Relaxed structures from a DFT study of these cases:
- bis(ethylbenzene)molybdenum adsorbed on a full inhibitor layer of 3-hexyne (bound by hexyne → C6H9* + ½ H2; 2.8 per nm²) on bare TiN(100)
- bis(ethylbenzene)molybdenum adsorbed on a full inhibitor layer of 3-hexyne (bound by hexyne → C6H9* + ½ H2; 2.8 per nm²), less one molecule per cell, on bare TiN(100)
- the reaction Mo(PhEt)2 → C16H19Mo* + H* (by C-H scission, on the surface's metal atoms; Mo(PhEt)2 = bis(ethylbenzene)molybdenum) at a full inhibitor layer of 3-hexyne (bound by hexyne → C6H9* + ½ H2; 2.8 per nm²), less one molecule per cell, on bare TiN(100)
- the reaction Mo(PhEt)2 → Mo(PhEt)* + PhEt* (Mo(PhEt)2 = bis(ethylbenzene)molybdenum) at a full inhibitor layer of 3-hexyne (bound by hexyne → C6H9* + ½ H2; 2.8 per nm²), less one molecule per cell, on bare TiN(100)

They can include metastable forms and reference structures, such as a clean host or a free molecule. Learned potentials proposed many of the starting structures, and made any amorphous part.

A slab (C46H65MoN80Ti80), relaxed in r2SCAN+rVV10 with the first 80 atoms held:
272
Lattice="13.3585 0 0 0 13.3585 0 0 0 30" pbc="T T F"
N 0 0 6
N 6.679 0 6
Ti 4.676 0.668 6
Ti 11.355 0.668 6
N 2.672 1.336 6
N 9.351 1.336 6
Ti 0.668 2.004 6
Ti 7.347 2.004 6
N 5.343 2.672 6
N 12.023 2.672 6
Ti 3.34 3.34 6
Ti 10.019 3.34 6
N 1.336 4.008 6
N 8.015 4.008 6
Ti 6.011 4.676 6
Ti 12.691 4.676 6
N 4.008 5.343 6
N 10.687 5.343 6
Ti 2.004 6.011 6
Ti 8.683 6.011 6
N 0 6.679 6
N 6.679 6.679 6
Ti 4.676 7.347 6
Ti 11.355 7.347 6
N 2.672 8.015 6
N 9.351 8.015 6
Ti 0.668 8.683 6
Ti 7.347 8.683 6
N 5.343 9.351 6
N 12.023 9.351 6
Ti 3.34 10.019 6
Ti 10.019 10.019 6
N 1.336 10.687 6
N 8.015 10.687 6
Ti 6.011 11.355 6
Ti 12.691 11.355 6
N 4.008 12.023 6
N 10.687 12.023 6
Ti 2.004 12.691 6
Ti 8.683 12.691 6
Ti 0 0 8.112
Ti 6.679 0 8.112
N 4.676 0.668 8.112
N 11.355 0.668 8.112
Ti 2.672 1.336 8.112
Ti 9.351 1.336 8.112
N 0.668 2.004 8.112
N 7.347 2.004 8.112
Ti 5.343 2.672 8.112
Ti 12.023 2.672 8.112
N 3.34 3.34 8.112
N 10.019 3.34 8.112
Ti 1.336 4.008 8.112
Ti 8.015 4.008 8.112
N 6.011 4.676 8.112
N 12.691 4.676 8.112
Ti 4.008 5.343 8.112
Ti 10.687 5.343 8.112
N 2.004 6.011 8.112
N 8.683 6.011 8.112
Ti 0 6.679 8.112
Ti 6.679 6.679 8.112
N 4.676 7.347 8.112
N 11.355 7.347 8.112
Ti 2.672 8.015 8.112
Ti 9.351 8.015 8.112
N 0.668 8.683 8.112
N 7.347 8.683 8.112
Ti 5.343 9.351 8.112
Ti 12.023 9.351 8.112
N 3.34 10.019 8.112
N 10.019 10.019 8.112
Ti 1.336 10.687 8.112
Ti 8.015 10.687 8.112
N 6.011 11.355 8.112
N 12.691 11.355 8.112
Ti 4.008 12.023 8.112
Ti 10.687 12.023 8.112
N 2.004 12.691 8.112
N 8.683 12.691 8.112
N 13.351 0.002 10.239
Ti 4.702 0.658 10.22
Ti 11.334 0.692 10.242
N 2.675 1.333 10.234
Ti 0.65 2.006 10.218
Ti 7.369 1.983 10.226
N 5.352 2.675 10.237
Ti 10.047 3.343 10.24
Ti 3.348 3.359 10.216
N 1.334 4.015 10.237
N 8.016 4.008 10.241
Ti 5.989 4.707 10.221
Ti 12.665 4.668 10.216
N 4.004 5.353 10.248
Ti 2.032 6.025 10.244
Ti 8.689 6.016 10.246
N 0.007 6.681 10.236
Ti 11.351 7.323 10.235
N 9.343 8.015 10.248
Ti 0.687 8.71 10.209
Ti 7.316 8.674 10.247
N 12.016 9.348 10.236
Ti 9.989 10.023 10.231
N 1.346 10.688 10.24
Ti 6.034 11.347 10.246
Ti 12.713 11.352 10.221
N 4.014 12.017 10.247
N 10.685 12.026 10.244
Ti 1.996 12.663 10.219
Ti 8.657 12.695 10.231
N 6.678 13.356 10.245
N 9.354 1.336 10.251
N 12.027 2.669 10.252
N 10.681 5.341 10.256
N 6.678 6.68 10.264
Ti 4.678 7.356 10.262
N 2.673 8.016 10.263
N 5.339 9.354 10.263
Ti 3.346 10 10.25
N 8.013 10.679 10.251
Ti 0.001 0 12.228
Ti 2.673 1.335 12.21
Ti 5.345 2.67 12.223
Ti 1.34 4.006 12.221
Ti 8.02 4.017 12.222
Ti 13.349 6.68 12.235
Ti 9.356 8.001 12.247
Ti 12.022 9.356 12.216
Ti 4.008 12.023 12.238
Ti 10.689 12.026 12.229
N 0.691 1.997 12.334
N 7.342 2.034 12.311
N 10 3.323 12.33
N 6.022 4.65 12.307
N 12.715 4.695 12.293
N 0.632 8.682 12.268
N 7.356 8.659 12.33
N 3.354 10.031 12.345
N 10.031 10.015 12.349
Ti 8.013 10.677 12.346
N 6.007 11.384 12.319
N 8.695 12.671 12.321
Ti 6.677 0.013 12.394
N 4.664 0.673 12.357
N 11.366 0.663 12.373
Ti 9.337 1.323 12.364
Ti 12.044 2.683 12.362
N 3.333 3.321 12.357
Ti 3.995 5.325 12.391
Ti 10.709 5.324 12.409
N 1.995 6.005 12.352
N 8.684 6.002 12.38
Ti 6.636 6.662 12.387
N 4.66 7.373 12.368
N 11.358 7.352 12.395
Ti 2.643 8.033 12.352
Ti 1.328 10.709 12.401
N 12.678 11.36 12.371
N 2.006 12.705 12.373
Ti 5.345 9.368 12.469
H 0.693 6.228 14.463
C 4.07 5.207 14.644
C 1.37 10.561 14.621
C 6.741 0.225 14.655
C 12.532 2.878 14.732
H 9.744 4.489 14.704
C 10.777 4.837 14.707
C 5.657 9.649 14.691
C 7.917 0.674 14.82
C 9.214 1.084 14.784
H 4.37 1.629 14.834
C 11.66 3.762 14.803
C 5.155 5.827 14.846
C 6.401 6.378 14.838
C 1.908 8.017 14.835
C 1.715 9.349 14.834
C 6.86 10.082 14.806
C 8.159 10.415 14.842
H 9.394 2.149 14.947
H 13.139 7.712 14.881
H 8.949 8.402 14.873
H 10.197 9.669 14.932
H 11.282 0.537 15.008
H 13.294 0.924 15.025
H 7.503 4.518 14.977
H 2.02 4.797 15.04
H 6.472 7.449 15.032
H 8.402 11.467 14.979
H 10.189 12.507 14.96
H 1.118 2.186 15.126
H 8.494 5.985 15.115
C 0.696 7.148 15.069
H 2.882 7.593 15.065
H 4.932 12.563 15.154
C 10.305 0.178 15.323
H 10.777 6.958 15.261
C 9.195 9.397 15.27
H 0.062 12.064 15.311
C 0.085 1.94 15.41
H 3.12 3.499 15.397
C 7.538 5.541 15.381
H 1.749 12.497 15.399
C 3.004 4.587 15.476
C 1.052 11.665 15.576
C 5.58 13.346 15.568
C 11.002 5.98 15.696
H 3.837 9.949 15.749
C 4.763 1.261 15.788
H 4.477 8.339 15.857
C 4.77 9.393 15.877
H 12.036 6.001 16.03
H 0.642 6.795 16.105
H 5.377 2.056 16.22
H 10.292 0.131 16.418
H 9.226 9.289 16.361
H 3.916 1.076 16.455
H 7.505 5.44 16.473
H 5.932 12.967 16.535
H 10.377 5.868 16.59
H 9.36 3.825 16.77
C 13.303 1.94 16.93
C 3.019 5 16.944
H 2.905 6.081 17.047
C 1.067 11.263 17.047
H 7.737 1.958 17.096
H 12.302 1.624 17.228
C 5.396 9.71 17.229
H 0.347 10.462 17.231
H 0.103 2.946 17.324
H 5.668 10.766 17.292
H 2.054 10.892 17.334
H 8.246 12.449 17.337
H 0.677 1.27 17.385
H 3.969 4.722 17.404
H 6.308 9.126 17.382
H 2.215 4.511 17.501
C 9.42 3.207 17.656
H 0.814 12.105 17.695
C 8.5 2.146 17.843
H 4.705 9.483 18.045
H 6.05 4.985 18.312
C 8.19 12.272 18.414
H 11.105 4.285 18.496
H 4.91 2.823 18.626
C 10.412 3.463 18.632
H 7.554 11.401 18.578
H 6.658 0.404 18.731
H 9.196 12.033 18.767
C 8.561 1.322 18.996
H 7.943 6.467 18.978
C 7.64 0.146 19.139
C 6.555 4.821 19.258
C 7.627 5.666 19.637
C 4.966 2.893 19.717
Mo 8.368 3.509 19.655
C 10.481 2.657 19.793
H 3.486 4.469 19.925
C 9.56 1.593 19.97
H 2.804 2.838 19.954
H 5.125 1.876 20.09
C 6.139 3.75 20.096
H 7.497 13.283 20.201
C 3.653 3.447 20.272
H 11.227 2.859 20.552
H 9.61 0.98 20.863
C 8.304 5.445 20.86
H 9.138 6.076 21.142
C 6.822 3.545 21.323
H 3.671 3.465 21.363
C 7.903 4.38 21.704
H 6.529 2.717 21.961
H 8.426 4.198 22.635

A slab (C46H65MoN80Ti80), relaxed in r2SCAN+rVV10 with the first 80 atoms held:
272
Lattice="13.3585 0 0 0 13.3585 0 0 0 30" pbc="T T F"
N 0 0 6
N 6.679 0 6
Ti 4.676 0.668 6
Ti 11.355 0.668 6
N 2.672 1.336 6
N 9.351 1.336 6
Ti 0.668 2.004 6
Ti 7.347 2.004 6
N 5.343 2.672 6
N 12.023 2.672 6
Ti 3.34 3.34 6
Ti 10.019 3.34 6
N 1.336 4.008 6
N 8.015 4.008 6
Ti 6.011 4.676 6
Ti 12.691 4.676 6
N 4.008 5.343 6
N 10.687 5.343 6
Ti 2.004 6.011 6
Ti 8.683 6.011 6
N 0 6.679 6
N 6.679 6.679 6
Ti 4.676 7.347 6
Ti 11.355 7.347 6
N 2.672 8.015 6
N 9.351 8.015 6
Ti 0.668 8.683 6
Ti 7.347 8.683 6
N 5.343 9.351 6
N 12.023 9.351 6
Ti 3.34 10.019 6
Ti 10.019 10.019 6
N 1.336 10.687 6
N 8.015 10.687 6
Ti 6.011 11.355 6
Ti 12.691 11.355 6
N 4.008 12.023 6
N 10.687 12.023 6
Ti 2.004 12.691 6
Ti 8.683 12.691 6
Ti 0 0 8.112
Ti 6.679 0 8.112
N 4.676 0.668 8.112
N 11.355 0.668 8.112
Ti 2.672 1.336 8.112
Ti 9.351 1.336 8.112
N 0.668 2.004 8.112
N 7.347 2.004 8.112
Ti 5.343 2.672 8.112
Ti 12.023 2.672 8.112
N 3.34 3.34 8.112
N 10.019 3.34 8.112
Ti 1.336 4.008 8.112
Ti 8.015 4.008 8.112
N 6.011 4.676 8.112
N 12.691 4.676 8.112
Ti 4.008 5.343 8.112
Ti 10.687 5.343 8.112
N 2.004 6.011 8.112
N 8.683 6.011 8.112
Ti 0 6.679 8.112
Ti 6.679 6.679 8.112
N 4.676 7.347 8.112
N 11.355 7.347 8.112
Ti 2.672 8.015 8.112
Ti 9.351 8.015 8.112
N 0.668 8.683 8.112
N 7.347 8.683 8.112
Ti 5.343 9.351 8.112
Ti 12.023 9.351 8.112
N 3.34 10.019 8.112
N 10.019 10.019 8.112
Ti 1.336 10.687 8.112
Ti 8.015 10.687 8.112
N 6.011 11.355 8.112
N 12.691 11.355 8.112
Ti 4.008 12.023 8.112
Ti 10.687 12.023 8.112
N 2.004 12.691 8.112
N 8.683 12.691 8.112
N 13.35 0.002 10.241
Ti 4.701 0.657 10.218
Ti 11.332 0.691 10.245
N 2.674 1.332 10.234
Ti 0.648 2.004 10.216
Ti 7.37 1.984 10.224
N 5.351 2.675 10.235
Ti 10.045 3.341 10.242
Ti 3.347 3.359 10.214
N 1.334 4.014 10.235
N 8.016 4.009 10.239
Ti 5.99 4.707 10.218
Ti 12.664 4.667 10.215
N 4.004 5.353 10.245
Ti 2.033 6.027 10.241
Ti 8.692 6.015 10.244
N 0.007 6.681 10.237
Ti 11.352 7.324 10.234
N 9.344 8.015 10.247
Ti 0.69 8.712 10.212
Ti 7.317 8.676 10.246
N 12.017 9.349 10.237
Ti 9.991 10.024 10.23
N 1.346 10.688 10.245
Ti 6.034 11.345 10.247
Ti 12.713 11.352 10.225
N 4.013 12.016 10.248
N 10.684 12.027 10.246
Ti 1.995 12.662 10.221
Ti 8.657 12.696 10.235
N 6.676 13.355 10.245
N 9.352 1.336 10.257
N 12.025 2.668 10.253
N 10.683 5.341 10.255
N 6.679 6.68 10.263
Ti 4.677 7.356 10.26
N 2.674 8.017 10.259
N 5.34 9.353 10.263
Ti 3.347 10 10.251
N 8.014 10.68 10.251
Ti 0.001 0 12.23
Ti 2.674 1.336 12.209
Ti 5.344 2.672 12.219
Ti 1.338 4.006 12.216
Ti 8.02 4.021 12.221
Ti 13.353 6.681 12.234
Ti 9.357 8 12.245
Ti 12.022 9.356 12.218
Ti 4.006 12.021 12.24
Ti 10.687 12.03 12.231
N 0.689 1.997 12.329
N 7.337 2.035 12.306
N 9.999 3.325 12.334
N 6.022 4.652 12.3
N 12.718 4.694 12.29
N 1.995 6.002 12.348
N 0.634 8.682 12.275
N 7.359 8.657 12.328
N 3.359 10.028 12.337
N 10.032 10.015 12.346
Ti 8.014 10.676 12.347
N 6.005 11.38 12.325
N 8.692 12.674 12.335
Ti 6.671 0.007 12.386
N 4.661 0.678 12.352
N 11.361 0.663 12.387
Ti 9.322 1.328 12.381
Ti 12.039 2.678 12.36
N 3.331 3.323 12.351
Ti 3.995 5.327 12.385
Ti 10.715 5.323 12.408
N 8.687 6.003 12.375
Ti 6.637 6.662 12.376
N 4.662 7.37 12.369
N 11.36 7.352 12.394
Ti 2.649 8.032 12.353
Ti 1.329 10.705 12.413
N 12.68 11.359 12.374
N 2.006 12.705 12.375
Ti 5.349 9.363 12.476
C 4.074 5.195 14.634
H 0.941 6.114 14.617
C 1.464 10.542 14.639
C 6.622 0.214 14.65
C 12.533 2.847 14.729
H 9.794 4.51 14.705
C 10.829 4.852 14.7
H 13.274 7.577 14.746
C 5.691 9.602 14.704
C 7.766 0.721 14.836
C 9.054 1.179 14.809
C 11.694 3.762 14.801
H 7.519 4.454 14.815
C 6.422 6.323 14.85
C 2.024 7.996 14.796
C 1.814 9.326 14.814
C 6.893 10.043 14.798
C 8.181 10.41 14.846
H 2.139 4.312 14.897
C 5.171 5.791 14.851
H 9.01 8.413 14.884
H 10.235 9.702 14.925
H 4.549 0.351 15.024
H 13.133 0.841 15.003
H 1.075 1.993 15.008
H 9.189 2.251 14.969
H 8.516 5.912 15.025
H 3.014 7.587 14.986
H 8.396 11.468 14.99
H 11.127 0.688 15.104
H 3.86 2.516 15.104
C 0.843 7.1 15.083
H 6.52 7.385 15.079
H 12.399 11.687 15.112
H 10.071 12.636 15.056
H 10.873 6.984 15.204
C 7.572 5.446 15.29
C 9.24 9.415 15.271
H 5.244 12.139 15.333
H 1.399 12.584 15.258
C 10.152 0.314 15.401
C 0.046 1.843 15.362
C 3.059 4.491 15.471
C 5.425 13.214 15.459
C 11.064 6.012 15.667
C 1.136 11.596 15.656
H 4.512 8.329 15.93
C 4.855 9.368 15.939
H 3.943 9.968 15.869
C 3.6 3.148 15.959
H 12.094 6.017 16.018
C 13.007 11.563 16.012
H 0.716 6.92 16.156
H 2.762 5.11 16.325
H 7.584 5.257 16.37
H 9.279 9.318 16.363
H 10.116 0.293 16.497
H 4.505 3.293 16.548
H 12.745 10.601 16.458
H 2.866 2.617 16.57
H 10.42 5.938 16.552
H 1.733 11.453 16.564
H 9.609 3.792 16.728
H 12.742 12.355 16.717
C 5.537 0.196 16.941
C 0.007 1.862 16.887
H 5.689 1.27 17.079
H 0.697 1.12 17.298
H 12.36 1.649 17.254
H 0.295 2.846 17.263
C 5.576 9.64 17.255
H 5.943 10.668 17.3
H 6.441 8.979 17.367
H 6.387 13.036 17.386
H 7.966 2.079 17.49
H 4.634 13.264 17.483
C 9.733 3.32 17.693
H 5.944 4.771 17.671
C 8.799 2.351 18.13
H 4.911 9.477 18.107
H 11.522 4.442 18.188
H 8.542 12.631 18.182
H 7.711 6.442 18.28
H 3.642 5.47 18.356
C 10.819 3.687 18.52
C 5.643 4.702 18.721
H 4.827 6.713 18.774
H 5.297 3.677 18.886
C 4.506 5.69 18.986
C 7.801 5.935 19.235
C 8.485 12.619 19.273
H 7.01 0.833 19.431
C 8.946 1.719 19.394
C 6.829 4.969 19.603
H 7.803 11.819 19.567
Mo 8.898 3.991 19.709
H 9.481 12.379 19.652
C 8.014 0.616 19.807
C 10.974 3.074 19.788
H 9.637 6.957 19.783
H 4.187 5.648 20.029
C 8.892 6.233 20.09
C 10.045 2.089 20.212
H 11.794 3.36 20.436
H 7.947 0.585 20.898
C 6.965 4.312 20.856
H 6.236 3.562 21.142
H 10.16 1.623 21.185
C 9.012 5.575 21.339
C 8.047 4.613 21.722
H 9.853 5.79 21.988
H 8.144 4.095 22.668

A slab (C46H65MoN80Ti80), relaxed in r2SCAN+rVV10 with the first 80 atoms held:
272
Lattice="13.3585 0 0 0 13.3585 0 0 0 30" pbc="T T F"
N 0 0 6
N 6.679 0 6
Ti 4.676 0.668 6
Ti 11.355 0.668 6
N 2.672 1.336 6
N 9.351 1.336 6
Ti 0.668 2.004 6
Ti 7.347 2.004 6
N 5.343 2.672 6
N 12.023 2.672 6
Ti 3.34 3.34 6
Ti 10.019 3.34 6
N 1.336 4.008 6
N 8.015 4.008 6
Ti 6.011 4.676 6
Ti 12.691 4.676 6
N 4.008 5.343 6
N 10.687 5.343 6
Ti 2.004 6.011 6
Ti 8.683 6.011 6
N 0 6.679 6
N 6.679 6.679 6
Ti 4.676 7.347 6
Ti 11.355 7.347 6
N 2.672 8.015 6
N 9.351 8.015 6
Ti 0.668 8.683 6
Ti 7.347 8.683 6
N 5.343 9.351 6
N 12.023 9.351 6
Ti 3.34 10.019 6
Ti 10.019 10.019 6
N 1.336 10.687 6
N 8.015 10.687 6
Ti 6.011 11.355 6
Ti 12.691 11.355 6
N 4.008 12.023 6
N 10.687 12.023 6
Ti 2.004 12.691 6
Ti 8.683 12.691 6
Ti 0 0 8.112
Ti 6.679 0 8.112
N 4.676 0.668 8.112
N 11.355 0.668 8.112
Ti 2.672 1.336 8.112
Ti 9.351 1.336 8.112
N 0.668 2.004 8.112
N 7.347 2.004 8.112
Ti 5.343 2.672 8.112
Ti 12.023 2.672 8.112
N 3.34 3.34 8.112
N 10.019 3.34 8.112
Ti 1.336 4.008 8.112
Ti 8.015 4.008 8.112
N 6.011 4.676 8.112
N 12.691 4.676 8.112
Ti 4.008 5.343 8.112
Ti 10.687 5.343 8.112
N 2.004 6.011 8.112
N 8.683 6.011 8.112
Ti 0 6.679 8.112
Ti 6.679 6.679 8.112
N 4.676 7.347 8.112
N 11.355 7.347 8.112
Ti 2.672 8.015 8.112
Ti 9.351 8.015 8.112
N 0.668 8.683 8.112
N 7.347 8.683 8.112
Ti 5.343 9.351 8.112
Ti 12.023 9.351 8.112
N 3.34 10.019 8.112
N 10.019 10.019 8.112
Ti 1.336 10.687 8.112
Ti 8.015 10.687 8.112
N 6.011 11.355 8.112
N 12.691 11.355 8.112
Ti 4.008 12.023 8.112
Ti 10.687 12.023 8.112
N 2.004 12.691 8.112
N 8.683 12.691 8.112
N 6.677 0 10.243
N 13.35 -0.001 10.24
Ti 4.701 0.659 10.214
Ti 11.333 0.688 10.246
N 2.673 1.333 10.231
Ti 0.647 2.005 10.215
Ti 7.369 1.984 10.22
N 5.351 2.677 10.233
Ti 10.05 3.345 10.239
Ti 3.347 3.359 10.212
N 1.334 4.015 10.235
N 8.019 4.01 10.239
Ti 5.993 4.709 10.216
Ti 12.663 4.668 10.218
N 4.006 5.35 10.247
Ti 2.035 6.027 10.239
Ti 8.693 6.017 10.245
N 0.007 6.681 10.238
Ti 11.351 7.329 10.244
N 2.673 8.015 10.249
Ti 0.683 8.711 10.218
N 12.015 9.348 10.246
Ti 3.352 9.995 10.238
Ti 9.991 10.024 10.243
N 1.346 10.688 10.242
Ti 6.037 11.349 10.246
Ti 12.705 11.345 10.234
N 4.014 12.017 10.241
N 10.682 12.025 10.249
Ti 1.994 12.664 10.217
Ti 8.656 12.691 10.237
N 9.354 1.335 10.254
N 12.026 2.667 10.251
N 10.683 5.343 10.258
N 6.682 6.682 10.263
Ti 4.681 7.352 10.256
N 9.344 8.017 10.255
Ti 7.318 8.679 10.252
N 5.341 9.352 10.265
N 8.013 10.68 10.253
Ti 2.675 1.336 12.205
Ti 5.344 2.674 12.215
Ti 1.339 4.004 12.217
Ti 8.021 4.018 12.219
Ti 0 6.678 12.23
Ti 12.024 9.356 12.25
Ti 4.013 12.024 12.229
Ti 10.683 12.024 12.241
Ti 0.001 13.356 12.229
N 0.692 1.995 12.336
N 7.343 2.041 12.294
N 3.332 3.319 12.345
N 10 3.325 12.332
N 6.028 4.65 12.294
N 12.718 4.694 12.302
N 1.998 6.001 12.35
Ti 2.658 8.031 12.347
Ti 9.354 8.007 12.251
N 0.64 8.68 12.292
N 7.352 8.66 12.348
N 3.364 10.027 12.3
N 5.996 11.389 12.326
N 8.685 12.681 12.327
Ti 6.666 0.035 12.391
N 4.658 0.68 12.35
N 11.362 0.662 12.378
Ti 9.333 1.331 12.36
Ti 12.042 2.676 12.363
Ti 3.999 5.321 12.385
Ti 10.711 5.318 12.419
N 8.686 6.004 12.377
Ti 6.641 6.661 12.387
N 11.359 7.347 12.398
N 4.662 7.364 12.361
N 10.022 10.015 12.374
Ti 1.344 10.706 12.379
Ti 7.977 10.687 12.37
N 12.687 11.361 12.385
N 2.009 12.708 12.354
Ti 5.328 9.349 12.479
C 6.673 0.383 14.629
C 4.151 5.07 14.642
H 12.966 9.241 14.614
C 1.681 10.656 14.622
C 12.471 2.806 14.712
C 10.791 4.83 14.726
H 0.231 7.312 14.652
C 2.247 8.101 14.718
C 7.858 0.798 14.829
C 9.18 1.105 14.832
C 11.648 3.736 14.803
H 9.753 4.51 14.81
C 5.188 5.77 14.828
H 1.505 6.091 14.788
C 6.41 6.377 14.812
C 1.985 9.434 14.781
C 5.493 9.56 14.757
C 6.623 10.154 14.765
C 7.871 10.647 14.798
H 9.989 12.453 14.8
H 3.277 7.782 14.862
H 7.966 11.724 14.918
H 13.161 0.823 14.98
H 9.467 2.142 15.014
H 7.579 4.558 14.96
H 6.441 7.448 15.019
H 8.997 8.801 14.966
H 11.274 8.894 15.043
H 1.781 12.742 14.972
H 11.192 0.364 15.058
H 2.21 4.28 15.082
H 8.514 6.059 15.103
C 1.203 7.083 15.109
H 11.915 10.546 15.139
H 4.641 0.64 15.165
H 1.009 2.047 15.212
C 10.177 0.056 15.294
C 12.149 9.489 15.291
H 9.904 10.277 15.328
C 13.312 1.819 15.415
H 3.544 3.217 15.405
C 7.574 5.581 15.362
H 10.548 6.883 15.397
C 8.941 9.796 15.427
H 5.271 12.398 15.443
C 5.524 0.104 15.539
C 3.229 4.267 15.493
C 1.48 11.836 15.51
H 12.172 6.24 15.614
C 11.114 5.987 15.662
H 0.398 11.949 15.676
C 4.821 9.274 16.088
H 3.823 9.707 16.093
H 1.024 7.047 16.189
H 4.667 8.193 16.173
H 10.113 13.218 16.371
H 7.531 5.483 16.454
H 8.756 9.646 16.494
H 10.882 5.747 16.708
C 12.591 9.238 16.735
H 3.292 11.779 16.699
C 2.211 11.774 16.848
C 13.063 1.767 16.921
H 12.652 8.163 16.915
H 0.237 9.645 16.873
C 5.78 0.458 17.001
C 3.204 4.681 16.96
H 6.014 1.52 17.101
H 12.028 1.493 17.129
H 2.909 5.726 17.059
C 5.599 9.756 17.309
H 5.782 10.832 17.265
H 0.361 1.037 17.4
H 13.248 2.745 17.368
H 4.197 4.571 17.401
H 6.571 9.261 17.379
H 1.956 10.862 17.39
H 6.632 13.251 17.386
H 2.502 4.068 17.532
H 1.954 12.629 17.48
H 4.91 0.236 17.624
H 12.546 11.819 17.635
C 11.657 9.845 17.739
H 10.554 8.011 18.091
C 11.748 11.222 18.066
H 5.043 9.544 18.227
C 10.628 9.066 18.333
H 1.005 7.991 18.359
H 2.771 8.043 18.37
C 1.883 8.015 19.006
C 10.824 11.821 18.959
C 9.686 9.662 19.21
H 10.909 12.873 19.206
H 2.046 10.138 19.344
C 9.782 11.039 19.519
H 1.912 7.082 19.571
H 8.906 9.059 19.659
C 1.843 9.232 19.921
Mo 11.768 10.055 20.033
H 9.077 11.489 20.208
H 13.207 7.397 20.59
H 2.657 9.16 20.653
C 0.557 9.446 20.677
H 0.927 11.566 20.936
C 13.024 8.389 20.986
C 0.261 10.744 21.177
C 11.872 8.614 21.782
H 11.194 7.796 21.996
C 12.486 10.974 21.991
C 11.606 9.908 22.293
H 12.273 11.972 22.355
H 10.721 10.086 22.892
